Relaxed structures: P42/mnm MgF2(101) on R-3m Sr3P2O8(0001)

2 cells of MgF2(101) on 2 of Sr3P2O8(0001), with [10-1] along [1-210]; the film is strained by +1.3% and −2.4% in the plane and +0.4% along its normal. The learned potential PET-MAD placed the film on the substrate, for up to three pairs of terminations. DFT then relaxed up to 6 Å on each side of the interface, with the rest of the substrate held and the rest of the film rigid, and the same atoms of each slab alone.

The strained slab of P42/mnm MgF2(101) alone (64 F and 32 Mg atoms), relaxed in r2SCAN+rVV10:
96
Lattice="5.3633 0 0 0 9.2895 0 0 0 33.6" pbc="T T F"
F 1.349 2.927 7.163
F 4.03 3.494 7.164
F 1.35 7.572 7.163
F 4.03 8.139 7.164
Mg 2.893 2.173 7.932
Mg 0.211 4.247 7.932
Mg 2.893 6.817 7.932
Mg 0.211 8.892 7.932
F 1.845 0.603 8.592
F 4.524 1.17 8.592
F 1.845 5.247 8.591
F 4.524 5.814 8.592
F 3.001 2.924 9.734
F 0.319 3.495 9.735
F 3.001 7.569 9.734
F 0.319 8.14 9.734
Mg 4.605 2.028 10.435
Mg 1.924 4.391 10.434
Mg 4.605 6.673 10.434
Mg 1.923 9.035 10.435
F 3.519 0.604 11.198
F 0.838 1.17 11.198
F 3.519 5.248 11.198
F 0.838 5.815 11.199
F 4.65 2.924 12.225
F 1.969 3.494 12.225
F 4.65 7.569 12.225
F 1.969 8.139 12.225
Mg 0.883 2.048 12.989
Mg 3.565 4.371 12.989
Mg 0.883 6.693 12.989
Mg 3.565 9.015 12.989
F 5.129 0.638 13.763
F 2.45 1.135 13.765
F 5.129 5.283 13.763
F 2.45 5.779 13.765
F 0.945 2.962 14.751
F 3.628 3.459 14.753
F 0.945 7.606 14.751
F 3.628 8.103 14.753
Mg 2.51 2.048 15.526
Mg 5.192 4.371 15.527
Mg 2.51 6.693 15.526
Mg 5.192 9.015 15.527
F 1.393 0.638 16.301
F 4.077 1.135 16.303
F 1.393 5.283 16.301
F 4.077 5.779 16.303
F 2.572 2.962 17.288
F 5.255 3.459 17.29
F 2.572 7.606 17.288
F 5.255 8.103 17.29
Mg 4.137 2.048 18.064
Mg 1.456 4.371 18.064
Mg 4.137 6.693 18.064
Mg 1.456 9.015 18.064
F 3.02 0.638 18.839
F 0.341 1.135 18.84
F 3.02 5.283 18.839
F 0.341 5.779 18.84
F 4.199 2.962 19.826
F 1.519 3.459 19.828
F 4.199 7.606 19.826
F 1.519 8.103 19.828
Mg 0.401 2.048 20.602
Mg 3.083 4.371 20.602
Mg 0.401 6.693 20.602
Mg 3.083 9.015 20.602
F 4.647 0.638 21.376
F 1.968 1.135 21.378
F 4.647 5.283 21.376
F 1.968 5.779 21.378
F 0.447 2.941 22.384
F 3.132 3.474 22.383
F 0.447 7.585 22.384
F 3.132 8.118 22.383
Mg 2.032 2.066 23.152
Mg 4.714 4.352 23.151
Mg 2.032 6.71 23.152
Mg 4.714 8.996 23.151
F 0.944 0.609 23.857
F 3.626 1.163 23.856
F 0.944 5.254 23.857
F 3.626 5.808 23.856
F 2.11 2.932 24.997
F 4.792 3.487 24.997
F 2.11 7.577 24.997
F 4.792 8.132 24.997
Mg 3.736 1.92 25.654
Mg 1.053 4.496 25.657
Mg 3.736 6.565 25.654
Mg 1.053 9.141 25.657
F 2.588 0.611 26.439
F 5.269 1.163 26.441
F 2.588 5.255 26.439
F 5.269 5.808 26.441
